Relaxed structures from a DFT study of a vacancy of Zn in ZnS (F-43m)

They can include metastable forms and reference structures, such as a clean host or a free molecule. Learned potentials proposed many of the starting structures, and made any amorphous part.

A periodic cell (S128Zn127), relaxed in r2SCAN:
255
Lattice="-10.7804 10.7804 10.7804 10.7804 -10.7804 10.7804 10.7804 10.7804 -10.7804" pbc="T T T"
S 9.432 9.434 -9.431
Zn 10.78 8.086 -8.084
S 9.434 6.737 -6.736
S 6.739 9.435 -6.74
Zn 5.39 5.39 -5.392
Zn 10.784 5.388 -5.385
Zn 8.085 8.086 -5.391
S 4.042 4.043 -4.044
S 14.821 4.043 -4.034
S 6.737 6.738 -4.044
S 12.131 6.732 -4.038
S 9.435 9.431 -4.041
S 6.74 12.13 -4.045
Zn 10.787 2.701 -2.69
Zn 8.087 5.391 -2.695
Zn 5.39 8.087 -2.697
Zn 10.789 8.083 -2.692
Zn 8.086 10.781 -2.696
Zn 5.389 13.478 -2.7
Zn 16.201 2.745 -2.646
Zn 13.517 5.424 -2.649
S 4.042 1.347 -1.348
S 14.821 1.358 -1.348
S 1.345 4.044 -1.347
S 6.737 4.042 -1.349
S 12.132 4.042 -1.35
S 4.042 6.739 -1.349
S 9.434 6.737 -1.347
S 14.854 6.701 -1.312
S 6.737 9.434 -1.348
S 12.132 9.427 -1.341
S 4.043 12.129 -1.349
S 1.347 14.824 -1.349
Zn 5.39 -0.001 0
Zn 10.785 0.007 -0.001
Zn 16.17 0.021 -0.001
Zn 2.692 2.696 -0.001
Zn 8.088 2.696 0.001
Zn 13.518 2.744 0.032
Zn 5.39 5.39 0
Zn 10.797 5.391 0
Zn 13.518 8.038 -0.032
Zn 2.692 8.085 0
Zn 8.087 8.085 -0.001
Zn 5.39 10.782 0
Zn 2.694 13.475 -0.001
Zn -0.001 16.171 0
S 4.043 -1.348 1.348
S 9.435 -1.345 1.346
S 14.824 -1.342 1.345
S 6.738 1.347 1.348
S 12.132 1.354 1.341
S 17.52 1.358 1.347
S 4.042 4.042 1.348
S 9.434 4.044 1.346
S 14.856 4.082 1.308
S 1.345 6.737 1.346
S 6.737 6.739 1.349
S 12.133 6.739 1.349
S 4.042 9.434 1.348
S 1.345 12.125 1.346
S 6.737 12.129 1.349
S -1.348 14.822 1.347
S 4.042 14.823 1.348
S 1.347 17.518 1.348
S 1.348 1.348 1.35
S 9.431 9.433 1.35
Zn 16.14 2.746 2.645
Zn 13.519 5.357 2.647
Zn 5.389 -2.697 2.699
Zn 10.781 -2.693 2.695
Zn 16.17 -2.69 2.692
Zn 2.695 -0.001 2.697
Zn 8.086 0 2.696
Zn 13.478 0.013 2.691
Zn 18.86 0.012 2.688
Zn -0.008 2.701 2.689
Zn 5.39 2.694 2.697
Zn 10.79 2.698 2.692
Zn 2.692 5.391 2.694
Zn 8.088 5.39 2.694
Zn -0.01 8.083 2.692
Zn 5.389 8.087 2.697
Zn 10.788 8.08 2.69
Zn 2.693 10.781 2.696
Zn 8.084 10.782 2.697
Zn -0.001 13.473 2.695
Zn 5.39 13.478 2.7
Zn -2.695 16.17 2.695
Zn 2.696 16.171 2.699
S 4.043 -4.044 4.047
S 9.433 -4.04 4.043
S 14.823 -4.041 4.041
S 1.349 -1.35 4.046
S 6.74 -1.349 4.044
S 12.131 -1.343 4.039
S -1.346 1.347 4.043
S 4.044 1.343 4.047
S 9.435 1.35 4.04
S 14.83 1.357 4.033
S 1.348 4.04 4.043
S 6.738 4.043 4.043
S 12.132 4.049 4.037
S -1.352 6.732 4.037
S 4.042 6.738 4.043
S 9.432 6.741 4.043
S 14.82 6.738 4.033
S 1.345 9.431 4.041
S 6.735 9.437 4.047
S -1.351 12.124 4.04
S 4.04 12.129 4.044
S 1.347 14.821 4.043
Zn 5.39 -5.39 5.41
Zn 10.775 -5.388 5.396
Zn 2.697 -2.699 5.401
Zn 8.08 -2.702 5.401
Zn 13.476 -2.692 5.388
Zn 0 0 5.391
Zn 5.392 -0.008 5.398
Zn 10.781 0.001 5.389
Zn 16.172 0.009 5.382
Zn -2.701 2.702 5.379
Zn 2.695 2.693 5.391
Zn 8.086 2.695 5.39
Zn 13.478 2.699 5.378
Zn -0.005 5.388 5.385
Zn 5.39 5.39 5.391
Zn 10.785 5.392 5.384
Zn -2.698 8.082 5.379
Zn 2.694 8.086 5.391
Zn 8.084 8.088 5.392
Zn -0.001 10.78 5.39
Zn 5.387 10.789 5.398
Zn -2.697 13.473 5.388
Zn 2.7 13.483 5.401
S 9.429 -6.731 6.743
S 6.739 -4.042 6.747
S 12.129 -4.039 6.737
S 4.049 -1.356 6.746
S 9.434 -1.346 6.736
S 14.825 -1.343 6.733
S 1.35 1.343 6.74
S 6.74 1.346 6.739
S 12.13 1.351 6.733
S -1.348 4.04 6.737
S 4.043 4.042 6.739
S 9.434 4.044 6.735
S 14.824 4.045 6.733
S -4.044 6.736 6.734
S 1.345 6.737 6.735
S 6.737 6.739 6.739
S 12.127 6.74 6.737
S -1.35 9.43 6.734
S 4.04 9.435 6.739
S 9.43 9.437 6.741
S -4.045 12.124 6.733
S 1.345 12.128 6.737
S 6.731 12.137 6.746
S -1.349 14.82 6.737
Zn 10.771 -8.082 8.087
Zn 8.042 -5.423 8.131
Zn 13.472 -5.391 8.086
Zn 5.359 -2.745 8.135
Zn 10.772 -2.7 8.09
Zn 2.698 -0.012 8.089
Zn 8.079 -0.011 8.092
Zn 13.476 0.002 8.083
Zn 0 2.693 8.086
Zn 5.389 2.691 8.087
Zn 10.78 2.695 8.083
Zn -2.697 5.391 8.081
Zn 2.694 5.39 8.085
Zn 8.085 5.391 8.085
Zn 13.476 5.39 8.081
Zn -5.39 8.083 8.081
Zn -0.001 8.086 8.084
Zn 5.39 8.09 8.087
Zn 10.779 8.087 8.085
Zn -2.696 10.779 8.083
Zn 2.7 10.792 8.092
Zn 8.082 10.793 8.089
Zn -5.391 13.474 8.083
S 9.429 -9.427 9.439
S 9.427 -4.041 9.431
S 6.739 -1.357 9.432
S 12.129 -1.347 9.43
S -1.346 1.345 9.434
S 4.043 1.343 9.434
S 9.433 1.347 9.43
S -4.042 4.042 9.432
S 1.347 4.042 9.433
S 6.738 4.042 9.432
S -6.739 6.738 9.432
S -1.348 6.738 9.432
S 4.042 6.739 9.433
S 9.432 6.739 9.433
S -9.436 9.436 9.434
S -4.044 9.432 9.432
S 1.347 9.435 9.43
S 6.736 9.438 9.434
S -1.349 12.128 9.43
S 6.706 -6.7 9.468
Zn 8.042 -8.037 10.747
Zn 10.775 -10.774 10.783
Zn 10.763 -5.39 10.78
Zn 8.042 -2.742 10.813
Zn 0.005 -0.006 10.783
Zn 5.39 -0.02 10.78
Zn 10.775 -0.006 10.778
Zn -2.695 2.695 10.781
Zn 2.696 2.691 10.78
Zn 8.084 2.691 10.781
Zn -5.391 5.39 10.78
Zn 0 5.39 10.781
Zn 5.39 5.39 10.78
Zn -8.087 8.086 10.781
Zn -2.695 8.086 10.78
Zn 2.696 8.09 10.781
Zn 8.083 8.09 10.779
S 9.427 -6.739 12.129
S 6.706 -4.079 12.091
S 4.041 -1.357 12.128
S 9.429 -1.353 12.121
S 1.347 1.347 12.13
S 6.736 1.343 12.126
S -1.348 4.043 12.129
S 4.042 4.042 12.128
S -4.042 6.738 12.129
S 1.348 6.739 12.127
S 6.738 6.739 12.128
Zn 8.042 -5.357 13.429
Zn 5.42 -2.745 13.427
Zn 2.701 -0.011 13.468
Zn 8.082 -0.012 13.471
Zn -0.001 2.695 13.477
Zn 5.39 2.691 13.473
Zn -2.697 5.39 13.48
Zn 2.694 5.391 13.475
S 6.74 -6.737 14.814
S 6.731 -1.356 14.814
S 1.346 -1.347 14.824
S 4.04 1.346 14.822
S -1.351 1.35 14.827
S -4.044 4.045 14.827
S 1.345 4.044 14.825
S 6.737 4.042 14.822
Zn 5.389 -5.39 16.15
Zn 2.7 -2.702 16.16
Zn -0.001 0 16.171
Zn 5.387 -0.008 16.163
Zn -2.698 2.699 16.182
Zn 2.693 2.694 16.17
S 4.04 -1.349 17.517
S 1.345 1.35 17.52
Zn 2.694 0 18.865

A periodic cell (S128Zn127), relaxed in HSE06:
255
Lattice="-10.8506 10.8506 10.8506 10.8506 -10.8506 10.8506 10.8506 10.8506 -10.8506" pbc="T T T"
Zn 8.188 10.76 -8.188
S 12.164 9.444 -6.767
S 6.779 9.492 -6.779
Zn 5.434 5.432 -5.434
Zn 8.141 8.132 -5.444
Zn 13.549 8.096 -5.402
Zn 5.437 10.855 -5.437
Zn 5.415 16.283 -5.416
S 4.075 4.088 -4.075
S 9.488 4.061 -4.055
S 6.786 6.787 -4.07
S 12.201 6.757 -4.051
S 4.075 9.509 -4.075
S 9.501 9.499 -4.087
S 6.796 12.212 -4.083
S 4.071 14.912 -4.072
S 14.945 4.059 -4.048
Zn 2.781 5.545 -2.781
Zn 5.395 2.71 -2.699
Zn 10.848 2.711 -2.701
Zn 16.289 2.714 -2.666
Zn 8.127 5.424 -2.71
Zn 13.574 5.415 -2.699
Zn 10.842 8.14 -2.718
Zn 5.454 8.17 -2.723
Zn 2.72 10.864 -2.72
Zn 8.151 10.857 -2.728
Zn 5.438 13.562 -2.723
Zn 2.716 16.271 -2.716
S 4.019 1.368 -1.353
S 6.766 4.068 -1.352
S 1.406 4.291 -1.406
S 4.103 6.835 -1.352
S 9.489 6.782 -1.357
S 1.359 9.516 -1.359
S 6.801 9.513 -1.355
S 12.207 9.485 -1.358
S 4.079 12.213 -1.359
S 1.359 14.91 -1.359
S 4.076 17.61 -1.353
S 9.492 1.354 -1.347
S 14.923 1.352 -1.349
S 12.208 4.068 -1.348
S 1.317 20.364 -1.317
Zn 2.599 2.782 -0.116
Zn 2.626 18.983 -0.082
Zn 5.403 0.033 -0.017
Zn 16.297 0.033 0.018
Zn 8.134 2.717 -0.006
Zn 13.566 2.717 0.007
Zn 5.394 5.411 -0.002
Zn 10.85 5.432 0
Zn -0.001 5.533 0
Zn 8.13 8.131 0.001
Zn 2.726 8.174 -0.002
Zn 10.85 10.843 0
Zn -0.001 10.866 0
Zn 5.437 10.864 -0.002
Zn 2.719 13.566 -0.001
Zn -0.001 16.269 0
Zn 5.426 16.261 -0.008
S 0.745 1.537 0.746
S 6.777 1.352 1.35
S 12.208 1.354 1.348
S 4.001 4.029 1.328
S 9.492 4.068 1.349
S -1.318 20.364 1.318
S 17.681 1.368 1.353
S 14.934 4.068 1.353
S -1.407 4.291 1.407
S 1.372 6.839 1.373
S 6.763 6.77 1.352
S 12.211 6.782 1.358
S -1.36 9.516 1.36
S 4.083 9.517 1.365
S 9.493 9.485 1.359
S 1.36 12.214 1.361
S 6.795 12.21 1.364
S -1.36 14.91 1.36
S 4.081 14.911 1.366
S 1.358 17.611 1.359
Zn -0.118 2.782 2.6
Zn -0.084 18.983 2.627
Zn 10.849 -2.719 2.72
Zn 8.135 -0.006 2.707
Zn 13.578 0.007 2.7
Zn 5.411 2.714 2.667
Zn 10.852 2.711 2.702
Zn 16.305 2.71 2.7
Zn 2.697 5.427 2.698
Zn 8.126 5.415 2.7
Zn 13.573 5.424 2.71
Zn 5.422 8.137 2.711
Zn 10.858 8.14 2.719
Zn -0.003 8.174 2.727
Zn 8.143 10.844 2.715
Zn -2.721 10.864 2.721
Zn 2.716 10.864 2.717
Zn -0.002 13.566 2.72
Zn 5.443 13.566 2.721
Zn -2.717 16.271 2.717
Zn 2.706 16.27 2.707
Zn -2.782 5.545 2.782
Zn 2.967 -0.345 2.968
S 12.206 -1.337 4.049
S -1.354 1.368 4.02
S 1.327 4.029 4.002
S 6.755 4.059 4.048
S 9.498 -4.08 4.088
S 14.92 -4.064 4.064
S 6.773 -1.364 4.063
S 4.049 1.352 4.05
S 9.486 1.36 4.055
S 14.934 1.362 4.055
S -4.076 4.088 4.076
S 12.212 4.061 4.056
S -1.353 6.835 4.104
S 4.059 6.776 4.06
S 9.499 6.757 4.052
S -4.076 9.509 4.076
S 1.364 9.517 4.084
S 6.788 9.486 4.078
S 12.199 9.499 4.088
S -1.36 12.213 4.08
S 4.079 12.216 4.08
S -4.073 14.912 4.072
S 1.365 14.911 4.082
S -1.354 17.61 4.077
S 4.073 17.622 4.074
Zn 5.435 -5.429 5.436
Zn 8.139 -2.713 5.429
Zn 13.574 -2.68 5.397
Zn -0.018 0.033 5.404
Zn 5.437 -0.007 5.438
Zn 10.852 0.014 5.413
Zn -2.7 2.71 5.396
Zn 2.666 2.714 5.412
Zn 8.13 2.715 5.408
Zn 13.573 2.711 5.413
Zn -0.003 5.411 5.395
Zn 5.414 5.422 5.416
Zn 10.859 5.41 5.425
Zn 2.71 8.137 5.423
Zn 8.151 8.096 5.402
Zn 13.559 8.132 5.445
Zn 5.413 10.844 5.414
Zn -5.438 10.855 5.438
Zn -0.003 10.865 5.439
Zn -2.724 13.562 5.439
Zn 2.72 13.566 5.444
Zn -0.009 16.261 5.427
Zn 10.853 -5.44 5.457
Zn -2.724 8.17 5.455
S 12.203 -4.016 6.748
S 9.522 -6.822 6.849
S 6.791 -4.074 6.792
S 4.062 -1.364 6.774
S 9.486 -1.334 6.767
S 1.349 1.352 6.779
S 6.771 1.365 6.772
S 12.209 1.362 6.771
S -1.353 4.068 6.767
S 4.047 4.059 6.756
S 9.484 4.06 6.769
S -4.071 6.787 6.787
S 1.351 6.77 6.764
S 6.776 6.771 6.777
S 12.204 6.76 6.775
S 9.536 9.444 6.768
S -6.78 9.492 6.78
S -1.356 9.513 6.802
S 4.076 9.486 6.789
S -4.084 12.212 6.797
S 1.363 12.21 6.797
S 6.8 12.203 6.801
Zn 7.883 10.505 7.884
Zn 5.428 -2.713 8.14
Zn 10.852 -2.676 8.124
Zn 2.706 -0.006 8.136
Zn 8.133 0.014 8.134
Zn -0.007 2.717 8.135
Zn 5.407 2.715 8.131
Zn 10.851 2.716 8.131
Zn -2.711 5.424 8.128
Zn 2.699 5.415 8.128
Zn 8.143 5.419 8.144
Zn -5.445 8.132 8.142
Zn 0 8.131 8.131
Zn 2.714 10.844 8.144
Zn 8.153 -5.424 8.154
Zn 5.401 8.096 8.152
Zn 10.933 8.132 8.225
Zn -8.189 10.76 8.189
Zn -2.729 10.857 8.152
Zn 10.967 -8.069 8.251
S 6.848 -6.822 9.523
S 4.087 -4.08 9.499
S 9.477 -4.011 9.479
S 6.766 -1.334 9.487
S -1.349 1.354 9.493
S 4.054 1.36 9.487
S 9.489 1.363 9.49
S -4.056 4.061 9.49
S 1.348 4.068 9.493
S 6.768 4.06 9.485
S -1.358 6.782 9.49
S 4.051 6.757 9.5
S 9.491 6.76 9.492
S 6.767 9.444 9.537
S -4.088 9.499 9.502
S 1.358 9.485 9.494
S 10.105 -9.314 10.106
Zn -2.703 2.711 10.849
Zn -2.719 8.14 10.843
Zn 5.456 -5.44 10.854
Zn 2.719 -2.719 10.85
Zn 8.123 -2.676 10.853
Zn 5.412 0.014 10.854
Zn 2.701 2.711 10.853
Zn 8.13 2.716 10.852
Zn -0.001 5.432 10.851
Zn 5.424 5.41 10.86
Zn 2.718 8.14 10.859
Zn 8.224 8.132 10.934
Zn -0.001 10.843 10.851
Zn 8.25 -8.069 10.968
S 6.747 -4.016 12.204
S 4.048 -1.337 12.207
S 1.347 1.354 12.209
S 6.77 1.362 12.211
S -1.35 4.068 12.209
S 4.055 4.061 12.213
S -4.052 6.757 12.202
S 1.357 6.782 12.212
S 6.774 6.76 12.205
S -6.769 9.444 12.165
S -1.359 9.485 12.208
S 4.087 9.499 12.2
Zn 5.396 -2.68 13.575
Zn 2.699 0.007 13.579
Zn 0.006 2.717 13.567
Zn 5.411 2.711 13.575
Zn -2.7 5.415 13.575
Zn 2.709 5.424 13.574
Zn -5.403 8.096 13.55
Zn 5.444 8.132 13.56
S 4.063 -4.064 14.921
S -1.35 1.352 14.924
S 4.054 1.362 14.935
S -4.049 4.059 14.946
S 1.352 4.068 14.935
Zn 0.017 0.033 16.298
Zn -2.667 2.714 16.29
Zn 2.699 2.71 16.306
S 1.352 1.368 17.682

A periodic cell (S128Zn127, charge -2), relaxed in HSE06:
255
Lattice="-10.8506 10.8506 10.8506 10.8506 -10.8506 10.8506 10.8506 10.8506 -10.8506" pbc="T T T"
S 9.531 9.531 -9.532
Zn 10.792 8.198 -8.198
Zn 8.198 10.792 -8.198
S 9.499 6.777 -6.777
S 6.777 9.5 -6.777
Zn 5.422 5.422 -5.423
Zn 10.847 5.432 -5.432
Zn 8.139 8.139 -5.444
Zn 5.432 10.847 -5.432
S 4.069 4.07 -4.07
S 9.497 4.066 -4.067
S 14.92 4.068 -4.068
S 6.782 6.782 -4.069
S 12.21 6.781 -4.069
S 4.066 9.497 -4.067
S 9.495 9.495 -4.075
S 6.781 12.21 -4.069
S 4.068 14.92 -4.068
Zn 5.403 2.698 -2.698
Zn 10.851 2.711 -2.711
Zn 16.295 2.712 -2.712
Zn 2.698 5.403 -2.698
Zn 8.134 5.423 -2.714
Zn 13.565 5.427 -2.716
Zn 5.423 8.134 -2.714
Zn 10.849 8.141 -2.724
Zn 8.141 10.849 -2.724
Zn 2.711 10.851 -2.711
Zn 5.427 13.565 -2.716
Zn 2.712 16.295 -2.712
S 4.058 1.358 -1.358
S 9.492 1.355 -1.355
S 14.926 1.355 -1.355
S 1.358 4.058 -1.358
S 6.781 4.069 -1.359
S 12.209 4.068 -1.355
S 4.069 6.781 -1.359
S 9.496 6.782 -1.358
S 1.355 9.492 -1.355
S 6.782 9.496 -1.358
S 4.068 12.209 -1.355
S 1.355 14.926 -1.355
Zn 5.386 0 0
Zn 10.85 0 0
Zn 16.314 0 0
Zn 8.126 2.71 0.002
Zn 13.575 2.71 -0.002
Zn 0 5.386 0
Zn 5.419 5.419 0.004
Zn 10.85 5.425 0
Zn 2.71 8.126 0.002
Zn 8.139 8.139 0
Zn 0 10.85 0
Zn 5.425 10.85 0
Zn 2.71 13.575 -0.002
Zn 0 16.314 0
Zn 2.652 2.652 0.058
S 1.319 1.319 1.319
S 4.058 -1.358 1.358
S 9.492 -1.356 1.355
S 14.926 -1.355 1.355
S 6.775 1.355 1.355
S 12.209 1.355 1.355
S 17.643 1.358 1.358
S -1.358 4.058 1.358
S 4.073 4.073 1.351
S 9.492 4.068 1.355
S 14.92 4.069 1.359
S 1.355 6.775 1.355
S 6.784 6.784 1.354
S 12.205 6.782 1.358
S -1.356 9.492 1.355
S 4.068 9.492 1.355
S 9.495 9.495 1.358
S 1.355 12.209 1.355
S 6.782 12.205 1.358
S -1.355 14.926 1.355
S 4.069 14.92 1.359
S 1.358 17.643 1.358
Zn 5.403 -2.698 2.698
Zn 10.851 -2.711 2.711
Zn 16.295 -2.712 2.712
Zn 8.126 0.002 2.71
Zn 13.575 -0.002 2.71
Zn 2.652 0.058 2.652
Zn 0.058 2.652 2.652
Zn 5.406 2.712 2.712
Zn 10.85 2.711 2.711
Zn 16.298 2.698 2.698
Zn -2.698 5.403 2.698
Zn 2.712 5.406 2.712
Zn 8.136 5.427 2.716
Zn 13.567 5.423 2.714
Zn 0.002 8.126 2.71
Zn 5.427 8.136 2.716
Zn 10.852 8.141 2.724
Zn -2.711 10.851 2.711
Zn 2.711 10.85 2.711
Zn 8.141 10.852 2.724
Zn -0.002 13.575 2.71
Zn 5.423 13.567 2.714
Zn -2.712 16.295 2.712
Zn 2.698 16.298 2.698
S 4.069 -4.07 4.07
S 9.497 -4.067 4.067
S 14.92 -4.068 4.068
S 1.358 -1.358 4.058
S 6.781 -1.36 4.069
S 12.209 -1.355 4.068
S -1.358 1.358 4.058
S 4.073 1.351 4.074
S 9.492 1.355 4.068
S 14.92 1.359 4.069
S -4.07 4.07 4.07
S 1.351 4.073 4.074
S 6.781 4.068 4.068
S 12.204 4.066 4.067
S -1.36 6.781 4.069
S 4.068 6.781 4.068
S 9.491 6.781 4.069
S -4.067 9.497 4.067
S 1.355 9.492 4.068
S 6.781 9.491 4.069
S -1.355 12.209 4.068
S 4.066 12.204 4.067
S -4.068 14.92 4.068
S 1.359 14.92 4.069
Zn 5.422 -5.423 5.422
Zn 10.847 -5.432 5.432
Zn 2.698 -2.698 5.403
Zn 8.134 -2.715 5.424
Zn 13.565 -2.716 5.427
Zn 0 0 5.387
Zn 5.419 0.003 5.419
Zn 10.85 0 5.425
Zn -2.698 2.698 5.403
Zn 2.712 2.712 5.406
Zn 8.136 2.716 5.427
Zn 13.567 2.714 5.424
Zn -5.423 5.422 5.422
Zn 0.003 5.419 5.419
Zn 5.428 5.428 5.428
Zn 10.854 5.432 5.432
Zn -2.715 8.134 5.424
Zn 2.716 8.136 5.427
Zn 8.152 8.152 5.448
Zn -5.432 10.847 5.432
Zn 0 10.85 5.425
Zn 5.432 10.854 5.432
Zn -2.716 13.565 5.427
Zn 2.714 13.567 5.424
S 9.499 -6.777 6.777
S 6.782 -4.07 6.782
S 12.21 -4.07 6.781
S 4.069 -1.36 6.781
S 9.496 -1.358 6.783
S 1.355 1.355 6.775
S 6.784 1.353 6.784
S 12.205 1.358 6.783
S -1.36 4.069 6.781
S 4.068 4.068 6.781
S 9.491 4.069 6.781
S -4.07 6.782 6.782
S 1.353 6.784 6.784
S 6.781 6.781 6.781
S 12.201 6.777 6.777
S -6.777 9.5 6.777
S -1.358 9.496 6.783
S 4.069 9.491 6.781
S 9.492 9.492 6.792
S -4.07 12.21 6.781
S 1.358 12.205 6.783
S 6.777 12.202 6.777
Zn 8.139 -5.445 8.139
Zn 5.423 -2.715 8.134
Zn 10.849 -2.725 8.141
Zn 2.71 0.002 8.126
Zn 8.139 0 8.139
Zn 0.002 2.71 8.126
Zn 5.427 2.716 8.136
Zn 10.852 2.724 8.141
Zn -2.715 5.423 8.134
Zn 2.716 5.427 8.136
Zn -5.445 8.139 8.139
Zn 0 8.139 8.14
Zn -2.725 10.849 8.141
Zn 2.724 10.852 8.141
Zn 10.792 -8.198 8.198
Zn 8.152 5.447 8.152
Zn 5.447 8.152 8.152
Zn 10.909 8.198 8.198
Zn -8.199 10.792 8.198
Zn 8.198 10.909 8.198
S 9.531 -9.532 9.532
S 6.777 -6.777 9.5
S 4.066 -4.067 9.497
S 9.495 -4.075 9.496
S 1.355 -1.356 9.492
S 6.782 -1.358 9.496
S -1.356 1.355 9.492
S 4.068 1.355 9.492
S 9.495 1.358 9.495
S -4.067 4.066 9.497
S 1.355 4.068 9.492
S 6.781 4.069 9.491
S -6.777 6.777 9.5
S -1.358 6.782 9.496
S 4.069 6.781 9.491
S 9.492 6.792 9.492
S -9.532 9.531 9.532
S -4.075 9.495 9.496
S 1.358 9.495 9.495
S 6.792 9.492 9.492
Zn 8.198 -8.198 10.792
Zn 5.432 -5.432 10.847
Zn 8.141 -2.725 10.849
Zn -5.432 5.432 10.847
Zn -2.725 8.141 10.849
Zn -8.198 8.198 10.792
Zn 2.711 -2.711 10.851
Zn 0 0 10.851
Zn 5.425 0 10.851
Zn -2.711 2.711 10.851
Zn 2.711 2.711 10.851
Zn 8.141 2.724 10.852
Zn 0 5.425 10.851
Zn 5.432 5.432 10.854
Zn 2.724 8.141 10.852
Zn 8.198 8.198 10.909
S 6.781 -4.07 12.21
S 4.068 -1.355 12.209
S 1.355 1.355 12.209
S 6.782 1.358 12.205
S -1.355 4.068 12.209
S 4.066 4.066 12.204
S -4.07 6.781 12.21
S 1.358 6.782 12.205
S 6.777 6.777 12.202
Zn 5.427 -2.716 13.565
Zn 2.71 -0.002 13.575
Zn -0.002 2.71 13.575
Zn 5.423 2.714 13.567
Zn -2.716 5.427 13.565
Zn 2.714 5.423 13.567
S 4.068 -4.068 14.92
S 1.355 -1.355 14.926
S -1.355 1.355 14.926
S 4.069 1.359 14.92
S -4.068 4.068 14.92
S 1.359 4.069 14.92
Zn 2.712 -2.712 16.295
Zn 0 0 16.315
Zn -2.712 2.712 16.295
Zn 2.698 2.698 16.298
S 1.358 1.358 17.643
